Relaxed surfaces of BeMg11Si12As24 (P1)

Miller indices refer to the conventional cell with roughly a = 10.7 Å, b = 11.7 Å, c = 10.7 Å, alpha = 105.9°, beta = 110.2°, gamma = 105.9°. A slab's termination, or an adsorbate's site, needn't be the most stable one. Unless it was free, the lattice is the bulk crystal's, which may come from another functional.

A (1-11) slab (48 As, 2 Be, 22 Mg and 24 Si atoms), relaxed in r2SCAN with the first 38 atoms held:
96
Lattice="13.5278 0 0 -2.138 13.3569 0 0 0 26.5872" pbc="T T F"
As 4.175 6.059 11.075
As 8.003 10.436 11.128
Mg 2.936 1.301 11.378
Mg 6.743 5.785 11.417
Mg 10.577 10.235 11.367
As 7.168 3.243 11.772
As 10.885 7.682 11.81
As 1.271 12.143 11.799
Mg 9.742 3.226 12.156
Mg -0.045 7.639 12.157
Mg 3.855 12.21 12.165
As 10.424 0.719 12.426
As 0.691 5.136 12.415
As 4.442 9.679 12.391
Si 12.726 0.668 12.864
Si 3.009 5.184 12.922
Si 6.728 9.566 12.93
As 3.629 2.953 13.276
As 11.254 11.814 13.311
As 7.284 7.315 13.468
Si 5.925 2.725 13.705
Si 9.649 7.064 13.732
Si 0.027 11.516 13.692
As 6.34 0.456 14.223
As 10.126 4.814 14.189
As 0.426 9.241 14.17
Mg 8.905 0.105 14.447
Mg 12.702 4.551 14.44
Mg 3.009 8.968 14.449
As 13.096 2.01 14.776
As 7.155 10.914 14.804
As 3.598 6.448 14.853
Mg 2.138 2.017 15.196
Be 5.933 6.473 15.207
Mg 9.727 10.906 15.202
As 6.548 4.219 15.471
As 10.408 8.415 15.504
As 0.672 12.875 15.503
As 8.982 10.823 7.503
As 1.254 1.58 7.671
As 11.449 7.542 7.91
As 1.745 11.783 7.851
As 7.929 2.772 7.987
Si 3.298 0.637 8.28
Si 10.913 9.824 8.27
As 4.784 8.697 8.396
Si 6.918 4.801 8.532
Mg 10.36 2.209 8.63
As 1.429 4.019 8.602
Mg 0.363 6.743 8.585
Mg 4.2 11.187 8.621
As 9.171 13.025 8.744
Mg 4.077 4.561 9.019
Mg 7.272 9.118 8.995
Be -0.003 0.151 9.235
As 8.189 6.567 9.254
As 4.584 2.072 9.449
As -1.42 11.329 9.487
Si 10.497 6.437 9.819
Si 6.893 1.831 9.858
Si 0.853 10.854 9.856
As 11.302 4.166 10.111
As 5.411 12.961 10.139
As 1.452 8.562 10.163
Si 3.851 8.358 10.487
Si 0.112 3.78 10.568
Si 7.717 12.675 10.638
As 0.362 1.468 11.012
Si 8.818 4.091 16.009
Si -0.769 8.506 16.087
Si 2.969 12.971 16.104
As 3.531 10.657 16.344
As 9.452 1.808 16.406
As -0.083 6.216 16.372
Si 11.768 1.442 16.74
Si 5.802 10.296 16.671
Si 2.257 5.829 16.785
As 6.413 8.009 16.835
As 2.672 3.561 17.338
As 10.14 12.516 17.311
Mg 8.905 8.13 17.535
Mg -0.783 12.056 17.484
Mg 5.304 3.144 17.552
Mg 7.787 0.424 17.896
Mg 11.654 5.029 17.924
As 8.925 5.476 17.965
Mg 2.015 9.249 17.962
Si 8.687 10.894 18.036
Si 1.166 1.961 18.054
As 5.263 0.634 18.159
As -0.562 9.533 18.155
Si 5.336 6.677 18.336
As 12.529 2.692 18.552
As 6.52 11.433 18.59
As 3.049 6.899 18.77
As 6.716 5.004 19.144

A (100) slab (48 As, 2 Be, 22 Mg and 24 Si atoms), relaxed in r2SCAN with the first 52 atoms held:
96
Lattice="10.7027 0 0 -3.1978 11.2541 0 0 0 32.6836" pbc="T T F"
As 6.234 3.5 11.403
Mg 8.566 2.391 11.782
Mg 6.955 8.1 11.798
As -0.514 4.408 12.052
As -2.195 10.168 12.218
Si 1.557 3.405 12.557
Si -0.039 9.194 12.587
As 1.57 10.898 12.931
As 3.102 5.147 12.969
Si 5.357 4.544 13.315
Si 3.808 10.196 13.282
As 8.479 0.737 13.805
As 6.65 6.459 13.802
Mg -1.595 5.637 14.075
Be 7.504 11.251 14.061
As 1.288 1.93 14.426
As -0.175 7.795 14.461
Mg 3.722 1.069 14.829
Mg 2.149 6.686 14.834
As 5.461 2.998 15.083
As 3.794 8.686 15.079
Si 7.586 2.08 15.574
Si 5.922 7.835 15.573
As 7.451 9.662 15.807
As 9.053 3.862 15.985
Si 0.55 3.13 16.348
Si -1.064 8.887 16.335
As 1.872 5.037 16.815
As 0.274 10.744 16.872
Mg 4.363 4.274 17.092
Mg 2.717 9.903 17.112
As 7.343 0.782 17.524
As 5.746 6.462 17.507
Mg 8.053 5.33 17.886
Mg 6.478 10.953 17.86
As -1.024 7.337 18.123
As 0.591 1.694 18.213
Si 1.085 6.371 18.606
Si 2.71 0.789 18.677
As 4.243 2.543 19.049
As 2.613 8.119 18.997
Si 6.453 1.849 19.432
Si 4.825 7.461 19.453
As 7.704 3.781 19.944
As 6.147 9.344 19.888
Mg -0.56 2.873 20.24
Mg -2.097 8.532 20.171
As 0.899 5.016 20.527
As -0.656 10.665 20.578
Mg 3.263 4.011 20.973
Mg 1.676 9.556 20.957
As 6.496 0.319 21.228
As 7.21 3.672 7.739
As 5.046 8.414 7.849
As -1.569 10.731 8.086
As 0.58 5.052 8.231
Si 5.454 2.322 8.308
Mg 7.641 8.645 8.285
Mg 9.657 3.045 8.427
As 5.828 0.07 8.766
Mg 2.948 3.951 8.803
Mg 0.57 9.708 8.939
As 4.547 6.23 8.991
Si 4.717 10.272 9.419
Si 6.527 5.03 9.536
As 9.407 0.852 9.813
As 8.136 6.668 9.914
Si 0.956 0.199 10.179
Si -0.362 5.864 10.183
As 2.269 2.139 10.695
As 0.768 7.875 10.776
Mg 4.743 1.332 10.949
Mg 3.182 6.959 11.073
As 4.601 9.088 11.431
As 4.807 6.101 21.34
Si 5.394 10.585 21.69
Si 6.889 5.065 21.796
As 8.542 6.77 22.145
As 10.091 1.099 22.189
Si 1.612 0.376 22.509
Si 0.065 6.021 22.503
As 3.046 2.188 22.911
As 1.66 7.78 23.006
Be 3.926 7.161 23.167
Mg 5.551 1.611 23.33
As 5.082 9.195 23.606
Mg 7.64 8.582 23.713
As 6.367 4.062 23.873
Si 2.374 4.03 24.012
Mg 8.95 2.458 24.124
Si 0.887 9.6 24.198
As 0.137 4.594 24.405
As -1.319 10.314 24.465
As 4.241 5.317 24.633
Si 4.391 11.166 24.781
As 2.165 11.102 25.385
